Relaxed structures: Zn3Ti on amorphous Al2O3

The learned potential PET-MAD made the oxide and the electrode by melting and quenching. DFT then relaxed the atoms toward forces of 0.1 eV/Å.

A periodic stack of oxide and electrode (Al58O87Ti19Zn58), relaxed in r2SCAN:
222
Lattice="10.5 0 0 0 10.5 0 0 0 27.8521" pbc="T T T"
O 8.622 2.148 0.144
O 0.531 6.463 0.263
O 4.137 9.96 0.286
Al 1.304 2.766 0.358
O 6.188 6.449 0.374
O 8.583 8.088 0.446
O 8.771 5.546 0.462
Al 8.151 9.886 0.486
O 3.104 2.28 0.628
Al 4.437 1.073 0.699
O 10.423 3.739 1.014
O 1.555 9.197 1.024
Al 4.859 5.538 1.081
O 0.719 1.24 1.331
Al 7.174 7.515 1.335
O 3.234 6.133 1.386
O 6.654 9.137 1.512
Al 10.192 5.386 1.628
Al 8.852 2.076 1.91
O 8.283 0.378 1.985
O 5.533 1.155 2.074
O 7.521 3.205 2.447
O 5.519 4.842 2.512
Al 1.747 9.26 2.743
O 0.874 5.987 2.834
Al 6.641 10.334 2.797
Al 2.559 6.276 2.988
O 7.154 6.804 2.954
Al 0.748 1.072 3.126
Al 7.407 4.925 3.071
Al 6.152 2.353 3.221
O 9.16 5.256 3.23
O 9.944 2.276 3.314
O 2.446 0.277 3.358
O 0.15 9.823 3.42
O 2.507 7.925 3.657
O 3.107 4.996 4.029
O 5.838 9.188 4.092
O 6.945 1.054 4.161
O 4.845 2.934 4.227
Al 4.922 4.734 4.211
Al 10.384 5.927 4.325
Al 6.4 7.514 4.382
O 6.802 4.521 4.699
O 5.071 6.434 4.873
O 1.16 1.747 4.952
Al 10.293 2.854 4.965
Al 2.38 0.529 5.146
O 0.191 7.496 5.117
Al 10.336 9.276 5.074
O 0.567 4.498 5.235
Al 2.193 7.997 5.493
Al 5.094 9.829 5.632
O 4.028 0.775 5.721
Al 2.346 4.717 5.654
Al 7.589 1.097 5.818
O 8.777 2.549 5.805
O 7.38 7.623 5.839
O 1.485 9.607 5.76
O 8.963 10.052 5.846
Al 4.668 2.45 5.948
O 3.929 8.558 6.055
Al 7.489 3.782 6.182
O 2.605 6.409 6.241
O 3.562 3.725 6.365
O 6.364 2.419 6.471
Al 4.349 6.871 6.464
O 6.548 10.227 6.553
Al 7.856 9.066 6.846
O 7.987 5.046 7.181
Al 7.248 6.553 7.389
O 5.515 6.599 7.67
O 8.074 7.935 8.185
Zn 0.218 2.794 9.06
Zn 2.593 3.501 9.212
Zn 9.139 0.6 9.383
Zn 2.084 0.989 9.525
Zn 6.501 0.17 9.644
Zn 0.865 5.479 9.738
Zn 4.831 7.066 9.681
Zn 4.18 9.634 9.733
Zn 4.498 1.756 9.763
Ti 8.346 8.536 10.024
Zn 0.445 9.366 10.126
Zn 4.791 4.383 10.219
Zn 2.473 7.739 10.162
Zn 8.852 2.997 10.698
Zn 9.137 5.602 10.852
Zn 6.597 6.037 11.025
Zn 0.298 1.324 11.334
Zn 6.423 2.735 11.267
Zn 2.739 5.276 11.338
Zn 6.055 8.807 11.453
Zn 7.847 0.586 11.709
Zn 0.493 3.922 11.806
Ti 2.536 10.098 11.772
Zn 2.971 2.518 11.863
Ti 0.531 7.267 11.926
Zn 5.127 0.715 12.116
Zn 9.856 9.69 12.447
Zn 8.302 7.245 12.565
Zn 3.208 7.363 12.728
Zn 7.589 4.503 12.772
Ti 4.843 4.514 12.929
Zn 5.877 7.17 13.363
Ti 9.121 2.287 13.473
Zn 1.242 1.574 13.67
Zn 4.439 9.439 13.779
Ti 1.679 9.386 13.938
Zn 6.439 2.056 13.952
Ti 2.277 4.276 13.98
Ti 9.933 5.131 13.966
Ti 7.416 9.59 13.952
Ti 3.742 1.677 14.348
Zn 9.728 7.931 14.468
Zn 1.517 6.824 14.679
Zn 4.097 6.411 14.908
Zn 9.905 0.162 14.989
Ti 7.898 3.841 15.326
Ti 7.537 6.423 15.381
Zn 4.972 4.129 15.474
Zn 5.689 0.236 15.683
Ti 0.137 2.958 15.786
Zn 5.734 8.274 15.819
Zn 1.885 0.548 16.087
Zn 3.203 8.712 16.135
Ti 8.064 1.433 16.444
Zn 0.665 8.638 16.434
Zn 2.336 5.238 16.509
Ti 8.307 9.1 16.539
Ti 10.158 6.057 16.605
Zn 2.921 2.837 16.653
Zn 5.544 2.342 17.08
Zn 4.554 6.468 17.471
Zn 10.254 0.294 17.617
Zn 6.593 4.765 17.577
Zn 8.872 3.827 17.774
Zn 3.843 0.603 17.862
Zn 6.907 7.379 17.997
Zn 6.152 10.157 18.094
Zn 0.886 4.093 18.197
Zn 4.279 4.063 18.399
Ti 1.885 6.981 18.395
Zn 1.647 1.716 18.561
Zn 4.205 8.671 18.589
Zn 1.819 9.645 18.574
Ti 9.868 8.174 18.727
Zn 8.283 0.091 19.015
Ti 6.92 2.324 19.347
Zn 9.782 2.188 19.383
O 1.814 6.159 20.142
O 4.465 4.683 20.355
O 9.508 7.378 20.487
O 5.609 1.735 20.694
Al 6.094 5.036 20.92
O 7.25 3.692 21.026
Al 3.228 5.636 21.091
O 6.645 6.664 21.102
Al 0.392 6.496 21.169
Al 6.469 0.17 21.25
Al 9.077 3.555 21.425
Al 8.113 7.608 21.545
O 7.14 9.044 21.557
O 10.259 4.945 21.853
Al 5.502 8.033 21.938
O 3.947 6.991 22.018
O 4.891 9.774 22.04
Al 5.869 2.686 22.181
O 2.403 4.989 22.534
O 1.012 7.415 22.541
O 6.949 1.279 22.716
O 5.666 4.44 22.737
O 9.009 3.102 23.114
O 4.425 1.99 23.24
O 8.757 7.246 23.177
Al 0.819 4.593 23.301
Al 4.227 0.136 23.353
Al 2.548 6.701 23.401
O 6.091 7.425 23.525
O 2.515 0.49 23.859
Al 8.089 1.899 23.908
Al 5.505 5.769 23.875
Al 2.755 2.286 23.997
O 1.161 2.993 24.055
Al 10.345 7.313 24.061
O 2.917 8.331 24.351
O 0.982 5.961 24.454
O 3.922 6.022 24.602
Al 7.614 7.376 24.602
O 0.122 9.079 24.566
Al 1.789 9.621 24.75
O 5.061 0.122 24.939
O 9.388 1.093 24.856
O 7.713 9.174 25.054
O 6.875 2.201 25.201
O 6.715 5.823 25.234
Al 5.151 1.862 25.267
Al 10.49 2.472 25.381
O 3.63 2.786 25.437
Al 3.982 7.504 25.535
Al 9.292 9.907 25.452
O 9.199 7.11 25.643
Al 6.211 9.658 25.916
O 9.715 3.855 25.982
O 5.414 8.174 26.147
O 1.884 9.899 26.477
O 0.895 1.784 26.748
Al 6.356 5.293 26.845
O 2.93 7.365 26.96
O 7.044 0.178 27.119
Al 7.088 2.058 27.051
Al 3.675 3.334 27.125
O 5.225 2.012 27.161
O 7.192 3.862 27.213
O 9.656 10.058 27.197
Al 9.492 6.908 27.347
O 2.135 4.257 27.393
O 4.698 4.75 27.353
Al 8.977 3.883 27.53
Al 0.739 0.172 27.698
Al 2.151 5.973 27.723
Al 2.829 9.004 27.677

A periodic stack of oxide and electrode (Al58O87Ti19Zn58), relaxed in r2SCAN:
222
Lattice="10.5 0 0 0 10.5 0 0 0 27.6302" pbc="T T T"
O 2.19 2.14 0.235
O 6.986 2.948 0.264
O 6.661 8 0.606
Al 8.2 1.711 0.682
O 1.976 10.138 0.825
Al 1.948 8.364 0.887
O 4.967 4.105 1.106
O 3.924 8.388 1.071
O 0.145 3.596 1.183
Al 6.799 4.612 1.158
Al 0.024 10.329 1.232
Al 1.248 5.086 1.288
Al 2.31 1.17 1.672
O 2.006 6.786 1.706
O 0.262 8.639 1.817
O 8.94 0.782 2.005
O 10.167 5.763 2.038
O 6.471 5.98 2.348
Al 9.54 4.16 2.43
Al 6.991 7.646 2.37
Al 3.981 3.718 2.535
O 7.801 3.981 2.463
O 0.837 0.937 2.554
O 2.461 4.583 2.58
O 3.587 1.934 2.771
Al 10.251 7.316 2.842
Al 4.23 8.536 2.804
O 8.538 7.71 3.233
O 5.94 8.84 3.173
Al 2.404 6.199 3.336
Al 9.886 1.302 3.454
O 3.432 9.825 3.717
O 9.795 3.053 3.798
O 3.852 7.087 3.79
O 4.928 4.232 3.944
Al 6.755 4.938 3.928
O 0.94 6.792 4.138
Al 3.946 0.981 4.232
O 5.694 0.814 4.737
O 8.71 5.465 4.669
O 9.58 0.337 4.804
Al 6.119 9.57 4.846
O 6.498 6.535 4.91
Al 8.201 7.207 5.013
O 7.158 3.493 5.062
Al 8.903 3.799 5.158
O 2.305 3.908 5.203
Al 4.845 6.964 5.369
Al 3.974 4.21 5.54
O 7.575 8.972 5.516
Al 3.112 9.401 5.582
O 4.789 8.727 5.715
O 3.097 0.676 5.779
Al 6.28 2.186 5.856
Al 0.792 7.108 5.914
O 9.687 7.874 5.864
Al 9.189 9.624 5.94
O 1.957 8.344 6.155
O 4.632 2.729 6.318
O 4.19 5.722 6.291
O 9.912 3.167 6.452
Al 1.124 3.88 6.476
O 0.831 5.602 6.86
O 7.447 1.699 7.023
Al 3.387 1.684 7.279
O 9.54 0.009 7.429
Al 9.164 1.816 7.456
O 1.883 2.675 7.563
Zn 1.016 5.897 8.83
Zn 4.58 0.334 9.142
Zn 6.849 1.516 9.124
Zn 2.2 10.074 9.243
Ti 9.985 10.44 9.295
Ti 1.333 2.335 9.413
Zn 4.244 2.781 9.729
Zn 9.144 2.668 9.895
Zn 8.301 7.98 9.893
Zn 5.04 5.213 10.212
Zn 2.654 7.322 10.208
Zn 6.731 9.796 10.231
Zn 7.784 5.58 10.364
Zn 0.133 7.585 10.398
Zn 2.611 4.73 10.544
Zn 6.031 7.384 10.636
Zn 6.555 3.267 10.827
Zn 0.014 4.626 10.821
Zn 4.19 9.132 10.991
Zn 3.077 0.994 11.38
Zn 0.073 1.196 11.55
Zn 1.39 9.467 11.573
Zn 8.021 1.292 11.74
Zn 9.145 9.454 11.762
Zn 4.403 3.587 12.136
Zn 8.5 4.003 12.131
Zn 1.779 3.01 12.244
Zn 5.605 0.53 12.309
Ti 3.938 6.61 12.449
Ti 9.065 6.747 12.567
Zn 1.308 7.147 12.672
Ti 6.37 5.512 12.844
Zn 6.084 8.521 12.913
Zn 0.647 4.886 13.451
Zn 1.465 0.727 13.613
Ti 3.32 9.047 13.692
Zn 3.919 1.698 13.799
Ti 6.612 2.648 13.764
Ti 9.898 2.619 13.88
Zn 0.152 9.09 13.948
Ti 8.308 0.084 14.188
Zn 4.241 4.472 14.407
Ti 8.311 5 14.628
Zn 7.722 7.634 14.723
Ti 5.138 7.056 14.899
Zn 1.935 3.078 14.952
Ti 5.558 0.046 15.148
Ti 2.489 6.464 15.1
Ti 10.343 6.686 15.069
Zn 2.809 0.394 15.8
Zn 8.244 2.517 15.814
Ti 0.012 0.945 15.914
Zn 6.109 4.491 16.126
Zn 4.256 2.58 16.233
Ti 10.492 4.148 16.344
Zn 1.279 8.737 16.271
Zn 9.227 8.884 16.279
Zn 3.779 8.667 16.395
Zn 6.443 8.728 16.801
Zn 7.781 0.305 17.017
Zn 4.09 6.11 17.306
Zn 8.988 6.325 17.34
Zn 6.359 2.252 17.418
Zn 2.623 4.164 17.546
Zn 1.329 6.288 17.499
Zn 1.879 1.796 17.75
Ti 4.577 0.353 17.851
Zn 6.5 6.375 17.945
Zn 9.509 2.257 17.994
Zn 7.839 4.179 18.199
Zn 10.093 10.35 18.25
Zn 0.086 8.003 18.586
Zn 4.773 8.215 18.665
Zn 8.05 8.418 18.661
Ti 2.29 9.669 18.677
Ti 5.114 4.081 18.902
Zn 10.438 4.555 18.914
Al 3.302 1.085 20.29
O 4.689 2.463 20.392
O 7.51 1.41 20.647
O 7.751 8.981 20.587
O 2.065 10.262 20.591
O 10.161 4.005 20.82
O 4.776 4.883 20.832
Al 8.858 2.719 20.91
O 9.939 1.274 21.079
O 2.308 2.454 21.139
Al 8.56 10.472 21.179
Al 5.888 1.488 21.29
O 4.66 0.183 21.379
Al 3.705 3.589 21.464
Al 0.687 0.141 21.568
Al 1.113 3.663 21.686
Al 7.308 7.722 21.669
O 5.46 7.754 21.683
O 2.365 4.902 21.975
O 7.224 5.903 21.956
Al 5.427 5.999 21.957
O 10.011 9.401 21.969
Al 4.591 9.192 22.29
O 8.376 3.193 22.672
O 8.047 0.157 22.893
O 6.089 2.13 22.89
Al 8.144 4.9 23.136
O 1.154 0.561 23.272
O 3.942 3.468 23.273
O 7.917 8.033 23.278
O 0.666 3.372 23.391
O 3.157 9.098 23.394
Al 3.179 5.031 23.533
O 4.731 5.934 23.645
Al 9.166 9.324 23.558
Al 7.717 1.711 23.703
O 5.536 9.465 23.792
O 9.547 5.548 24.014
Al 0.437 1.851 24.238
Al 1.67 9.633 24.176
Al 5.094 2.536 24.317
O 0.178 8.787 24.548
Al 0.452 4.68 24.555
Al 6.871 8.661 24.564
O 9.314 1.382 24.726
O 7.237 4.984 24.704
O 4.011 1.239 24.849
O 2.027 5.539 24.768
Al 4.116 9.949 24.811
O 6.586 1.685 25.193
O 8.241 9.518 25.248
Al 5.591 5.653 25.27
O 1.394 2.188 25.645
O 5.021 3.936 25.724
O 6.466 7.318 25.68
O 2.496 10.075 25.68
Al 8.71 5.249 25.786
O 10.109 4.169 26.041
Al 8.978 0.372 26.246
Al 10.465 8.262 26.243
Al 2.834 1.306 26.34
O 5.166 9.543 26.287
Al 2.495 6.148 26.436
O 9.222 6.996 26.378
Al 5.998 0.634 26.512
O 4.238 6.605 26.455
O 1.533 7.631 26.857
Al 7.619 7.183 27.041
Al 0.593 2.958 27.179
O 10.053 9.711 27.159
O 4.631 1.51 27.262
O 9.696 1.723 27.323
Al 5.285 3.127 27.298
O 1.87 4.818 27.323
O 7.506 5.443 27.325
Al 5.007 8.062 27.308
O 7.497 0.398 27.351

A periodic stack of oxide and electrode (Al58O87Ti19Zn58), relaxed in r2SCAN:
222
Lattice="10.5 0 0 0 10.5 0 0 0 28.426" pbc="T T T"
O 8.748 8.379 0.122
O 6.469 0.11 0.377
O 0.98 0.787 0.352
O 8.644 1.978 0.537
O 6.141 7.465 0.495
Al 6.868 5.899 0.631
Al 7.06 8.929 0.698
Al 9.835 7.152 0.805
Al 10.165 1.522 1.244
Al 2.474 1.454 1.373
O 5.377 5.048 1.39
Al 3.842 6.096 1.35
O 8.416 6.28 1.629
Al 2.328 8.772 1.567
Al 7.479 0.944 1.801
O 0.839 7.671 1.769
O 3.467 2.796 2.067
O 6.36 2.226 2.192
Al 5.16 3.425 2.33
O 3.613 7.698 2.282
O 7.381 9.594 2.343
O 2.618 10.391 2.329
O 0.95 2.143 2.432
O 2.575 5.277 2.392
O 9.236 0.887 2.634
Al 1.433 6.461 3.059
Al 8.637 6.028 3.327
O 10.388 5.709 3.387
Al 2.785 3.639 3.515
Al 10.466 1.363 3.777
O 4.545 4.146 3.875
O 8.294 4.437 4.035
Al 7.314 9.063 4.017
Al 2.665 0.289 4.078
Al 3.977 7.863 4.111
O 8.415 7.526 4.249
O 5.842 8.074 4.287
O 2.061 7.423 4.392
O 3.052 1.953 4.511
O 0.931 0.093 4.599
Al 10.241 4.427 4.628
O 1.598 4.357 4.743
O 3.691 9.545 4.747
O 10.201 2.636 4.918
O 7.604 10.459 5.026
O 4.27 6.558 5.379
Al 4.765 4.853 5.456
O 5.835 2.285 5.734
Al 7.798 4.291 5.771
Al 5.888 7.261 5.922
Al 4.133 2.133 5.99
O 6.388 5.355 5.969
O 9.312 5.422 6.006
Al 8.95 7.208 5.96
Al 1.59 7.436 6.131
O 10.399 8.187 6.126
Al 7.138 1.208 6.189
Al 0.602 9.847 6.222
O 8.269 2.704 6.548
O 3.668 3.842 6.452
Al 1.977 4.42 6.527
Al 3.771 9.653 6.578
Al 10.027 2.346 6.694
O 7.463 7.783 6.71
O 2.113 9.027 6.774
O 3.717 0.798 6.972
O 1.781 6.034 7.047
O 5.138 8.616 6.971
O 10.433 0.681 7.108
O 0.697 3.494 7.319
O 7.093 0.236 7.7
Al 6.683 9.024 7.858
Zn 0.106 0.606 9.128
Zn 0.343 4.365 9.147
Zn 7.786 0.713 9.558
Zn 7.304 7.373 9.709
Zn 6.336 3.064 9.913
Zn 3.867 3.291 9.924
Zn 7.926 5.036 9.884
Zn 9.131 9.094 9.917
Zn 8.96 2.81 10.109
Zn 1.715 6.408 10.098
Zn 9.744 6.718 10.153
Zn 5.042 0.858 10.299
Zn 4.25 5.939 10.342
Zn 5.36 8.783 10.252
Zn 1.391 2.443 10.536
Zn 0.871 8.785 10.751
Zn 2.432 0.198 11.32
Zn 3.217 8.019 11.329
Ti 9.915 0.744 11.495
Ti 10.335 4.463 11.663
Ti 2.5 4.577 11.835
Zn 6.061 6.808 11.828
Zn 7.429 9.338 11.766
Zn 7.042 1.382 12
Zn 3.894 2.124 12.139
Zn 7.671 3.9 12.175
Zn 5.154 4.324 12.2
Zn 8.533 6.446 12.558
Zn 0.688 6.843 12.593
Ti 4.925 9.928 12.728
Zn 9.624 8.847 12.821
Zn 1.109 2.59 13.051
Ti 1.969 9.089 13.531
Zn 9.019 2.346 13.644
Ti 4.079 6.601 13.683
Ti 6.761 7.97 14.073
Zn 0.101 0.397 14.157
Ti 5.584 1.905 14.224
Ti 7.726 10.497 14.235
Ti 2.9 0.977 14.281
Ti 6.517 5.221 14.284
Ti 3.505 3.75 14.433
Zn 9.402 4.806 14.401
Zn 1.5 5.433 14.404
Ti 10.257 7.954 15.261
Ti 4.539 9.65 15.406
Zn 2.486 7.574 15.602
Ti 0.939 2.85 15.69
Zn 7.966 3.14 15.92
Zn 8.066 6.384 16.037
Zn 5.377 6.896 16.076
Ti 1.577 10.004 16.169
Zn 9.408 0.88 16.339
Zn 5.509 3.798 16.328
Zn 6.574 0.956 16.497
Zn 7.766 9.01 16.508
Ti 3.449 1.995 16.635
Zn 0.178 5.404 16.589
Ti 3.167 5.263 16.714
Zn 1.338 7.548 17.841
Zn 3.853 7.856 17.826
Zn 10.124 9.467 17.915
Zn 0.955 1.248 17.987
Zn 9.617 3.355 17.965
Zn 9.352 7.052 18.046
Zn 5.744 9.499 18.04
Zn 3.324 10.324 18.134
Zn 1.647 3.638 18.251
Zn 5.463 5.65 18.255
Zn 7.058 3.487 18.459
Zn 5.425 1.475 18.635
Ti 8.218 0.742 18.736
Zn 4.157 3.601 18.682
Zn 7.805 8.634 19.044
Zn 0.247 5.402 19.231
Zn 2.847 5.939 19.37
Zn 7.632 5.888 19.503
O 9.135 1.012 20.393
Al 8.652 9.791 21.124
O 3.32 6.487 21.44
O 7.107 5.904 21.548
O 10.368 9.173 21.482
Al 8.307 2.005 21.605
O 7.077 3.262 21.733
O 2.878 9.788 21.654
O 5.025 1.126 21.799
O 1.481 1.487 21.861
O 3.801 3.335 21.915
O 5.458 8.642 21.87
Al 3.684 8.188 22.008
Al 1.196 10.174 22.019
Al 3.28 1.297 22.11
O 7.633 0.424 22.2
Al 5.477 2.818 22.228
O 9.469 3.162 22.287
Al 6.726 7.419 22.304
O 8.221 8.361 22.323
Al 3.162 4.962 22.389
Al 9.843 7.676 22.397
Al 8.151 4.702 22.456
O 9.601 5.897 22.474
Al 5.994 10.287 22.451
Al 0.658 2.888 22.679
O 1.462 4.514 22.845
Al 0.351 5.637 23.722
O 0.6 7.402 23.671
O 3.367 7.93 23.752
O 1.084 9.96 23.761
O 3.257 1.177 23.915
O 4.006 5.259 23.94
O 5.603 2.77 24
O 6.229 7.251 24.014
O 7.776 4.842 24.162
O 5.647 10.354 24.151
O 0.708 2.319 24.356
Al 1.795 8.405 24.599
Al 4.566 6.868 24.714
Al 1.751 0.758 24.764
Al 4.783 1.377 24.865
Al 4.954 4.117 24.997
Al 7.151 6.137 25.093
O 0.146 5.011 25.355
Al 5.773 9.473 25.706
O 5.606 5.554 25.787
O 4.037 2.879 25.851
Al 0.465 3.239 25.883
O 2.331 9.631 25.861
O 2.076 7.061 25.975
O 8.537 6.791 26.062
O 4.651 8.108 26.085
O 7.324 9.219 26.336
O 4.988 0.424 26.389
O 1.548 1.473 26.43
Al 8.831 8.543 26.735
O 10.338 9.394 26.661
O 9.438 3.417 26.771
Al 9.319 5.296 26.759
O 1.798 3.979 27.047
Al 3.133 8.118 26.995
Al 2.865 2.543 27.056
Al 1.693 5.794 27.2
Al 1.248 10.222 27.284
O 6.381 2.585 27.429
Al 7.968 3.097 27.765
Al 5.437 1.224 27.888
O 7.834 4.914 27.911
O 0.028 6.088 27.926
O 3.071 6.46 28.198
O 3.624 1.596 28.337
O 2.41 9.111 28.286

A periodic stack of oxide and electrode (Al58O87Ti19Zn58), relaxed in r2SCAN:
222
Lattice="10.5 0 0 0 10.5 0 0 0 27.779" pbc="T T T"
O 7.976 3.364 0.098
O 8.914 5.971 0.081
O 8.275 0.611 0.301
Al 4.889 5.405 0.434
O 5.318 3.621 0.635
O 5.91 6.763 0.726
Al 7.68 7.21 0.662
O 3.175 5.565 0.928
O 4.518 0.989 1.1
O 3.759 8.747 1.113
Al 2.125 7.798 1.245
O 0.671 6.563 1.329
Al 2.894 10.403 1.318
Al 0.776 2.33 1.384
Al 6.906 3.461 1.54
O 7.104 8.77 1.566
O 1.613 3.754 1.853
Al 5.365 8.296 1.887
Al 8.533 0.928 1.992
O 1.468 9.345 1.981
O 2.121 1.351 2.063
O 6.979 1.804 2.334
O 8.429 6.908 2.339
O 9.851 2.086 2.412
Al 2.145 5.349 2.501
Al 5.386 1.044 2.637
O 6.797 4.728 2.668
O 9.262 10.012 2.68
Al 10.101 6.5 2.774
O 2.608 7.078 2.861
Al 8.258 8.609 2.967
Al 2.743 2.749 3.136
O 5.363 9.848 3.063
O 5.28 7.25 3.425
O 3.352 4.423 3.496
Al 0.505 9.434 3.508
O 4.341 1.982 3.701
O 0.623 5.428 3.721
Al 6.538 5.951 3.884
O 9.962 7.959 3.855
Al 10.363 1.856 4.108
O 1.454 2.574 4.372
Al 3.424 7.546 4.352
O 7.517 8.674 4.613
O 0.336 0.249 4.655
Al 5.878 9.409 4.72
O 1.886 8.755 4.867
O 8.855 1.724 4.982
Al 3.942 4.79 5.133
O 7.939 6.086 5.128
O 5.601 5.272 5.252
O 6.002 0.568 5.391
Al 1.09 5.538 5.443
O 2.83 6.164 5.41
O 4.353 8.772 5.391
Al 4.731 1.965 5.522
Al 8.939 7.602 5.481
O 3.21 0.961 6.05
Al 7.399 1.577 5.969
O 6.326 2.951 6.018
O 3.608 3.326 6.005
Al 2.995 9.744 6.012
Al 1.982 2.468 6.107
Al 9.769 0.432 6.229
O 0.073 6.779 6.153
Al 7.032 4.691 6.342
O 9.757 9.099 6.345
O 1.035 4.108 6.437
Al 0.846 8.332 6.397
O 0.41 1.746 6.862
O 8.62 3.988 7.135
O 8.285 0.714 7.191
O 2.1 9.056 7.375
Al 10.29 3.381 7.508
Zn 6.463 6.455 8.244
Zn 7.647 0.066 8.947
Ti 8.253 4.638 8.973
Zn 5.261 4.512 9.127
Zn 2.88 8.908 9.181
Zn 8.36 7.588 9.433
Zn 6 8.574 9.381
Zn 6.594 2.443 9.532
Zn 2.281 2.454 9.481
Zn 4.28 6.715 9.63
Zn 10.451 6.217 9.721
Zn 5.312 0.334 9.979
Zn 0.215 3.739 9.999
Zn 2.714 4.771 9.952
Zn 9.592 9.607 10.258
Zn 2.891 0.427 10.655
Zn 0.411 1.185 10.737
Zn 8.754 2.439 10.817
Zn 4.441 2.773 10.818
Zn 2.013 7.145 10.788
Zn 6.568 6.776 11.301
Zn 6.552 4.248 11.412
Ti 4.147 8.692 11.442
Zn 7.027 9.257 11.743
Zn 8.968 4.978 11.773
Zn 6.807 1.36 11.935
Ti 9.728 7.594 11.916
Zn 1.267 9.407 11.872
Zn 1.158 5.081 12.041
Ti 2.214 2.572 12.314
Ti 4.086 5.554 12.348
Zn 4.48 0.797 12.598
Ti 9.285 0.187 12.695
Zn 7.739 3.099 13.465
Zn 10.33 3.121 13.474
Ti 4.967 3.433 13.513
Ti 2.275 7.095 13.605
Zn 5.317 7.848 13.701
Zn 2.949 9.77 13.826
Zn 8.072 8.333 13.894
Ti 7.088 5.664 13.967
Zn 10.146 5.884 13.981
Ti 6.74 0.109 14.31
Zn 0.865 0.879 14.3
Ti 0.209 8.63 14.275
Ti 2.232 4.326 14.492
Zn 3.29 1.711 14.689
Zn 8.832 1.647 15.026
Ti 4.498 5.727 15.28
Ti 6.016 2.872 15.677
Zn 3.711 8.208 15.806
Ti 9.044 4.257 15.875
Zn 8.971 7.074 16.018
Ti 6.484 8.296 16.045
Ti 9.315 9.832 16.042
Zn 4.717 0.155 16.103
Ti 1.24 6.63 16.123
Zn 1.68 9.649 16.365
Zn 3.357 3.075 16.848
Zn 6.997 5.691 16.846
Zn 1.349 1.521 16.989
Ti 7.254 0.646 17.052
Zn 0.95 4.009 17.092
Zn 9.539 2.205 17.447
Zn 2.918 5.566 17.755
Zn 7.46 3.413 17.898
Zn 5.12 4.434 17.902
Zn 0.161 8.276 17.909
Zn 9.779 5.696 18.04
Zn 5.058 6.962 17.951
Zn 7.962 8.663 18.125
Zn 5.148 1.84 18.163
Zn 2.796 8.133 18.246
Zn 5.325 9.42 18.304
Zn 3.132 0.245 18.373
Zn 9.787 0.033 18.699
Zn 7.387 1.199 19.481
O 9.648 6.037 20.001
O 10.498 0.625 20.654
O 2.881 0.774 20.792
Al 10.457 7.457 20.792
Al 9.18 4.873 21.186
O 1.433 8.526 21.187
Al 1.455 10.31 21.178
O 7.912 1.93 21.263
O 10.322 3.51 21.492
O 7.473 4.58 21.476
Al 9.637 1.819 21.563
Al 3.606 2.033 21.712
O 5.053 3.119 21.681
O 9.219 8.299 21.681
O 1.058 6.165 21.814
Al 6.779 3.048 22.015
O 2.704 3.545 22.119
O 6.444 7.472 22.082
Al 1.206 4.424 22.242
Al 2.236 7.42 22.446
O 3.617 6.148 22.646
Al 7.816 8.568 22.631
Al 4.25 4.468 22.697
Al 7.379 6.011 22.742
O 3.699 8.586 22.7
O 9.164 5.686 22.794
O 1.619 0.081 23.005
Al 4.949 7.324 23.055
O 4.111 1.155 23.283
O 9.58 1.338 23.325
O 5.894 5.233 23.34
O 7.293 10.057 23.266
Al 3.292 10.099 23.45
O 6.712 2.309 23.72
O 0.844 4.722 23.938
Al 7.906 0.968 23.976
Al 10.379 6.304 23.974
O 7.939 7.402 24.033
O 1.208 7.634 24.087
Al 0.538 0.828 24.173
Al 5.037 2.181 24.417
O 4.356 3.793 24.401
O 5.322 7.165 24.835
O 1.179 2.236 25.09
Al 5.275 5.293 25.112
O 3.229 9.512 25.128
Al 0.42 3.869 25.392
Al 7.021 7.312 25.502
Al 1.587 8.712 25.547
O 9.802 6.032 25.62
O 0.712 10.297 25.593
O 8.133 0.786 25.726
O 9.267 3.397 25.811
O 6.92 5.493 25.945
O 4.784 1.509 26.045
Al 4.232 10.251 26.407
Al 1.538 1.305 26.598
Al 8.426 4.789 26.615
O 4.219 5.163 26.558
O 5.782 9.672 26.723
O 1.076 4.804 26.802
O 7.853 8.201 26.828
Al 7.461 9.991 26.933
Al 8.846 1.988 26.972
O 1.395 7.755 27.054
O 2.699 0.151 27.321
O 2.768 2.765 27.285
Al 2.688 4.532 27.317
Al 0.147 6.36 27.254
O 0.151 1.836 27.593
Al 4.417 2.258 27.651
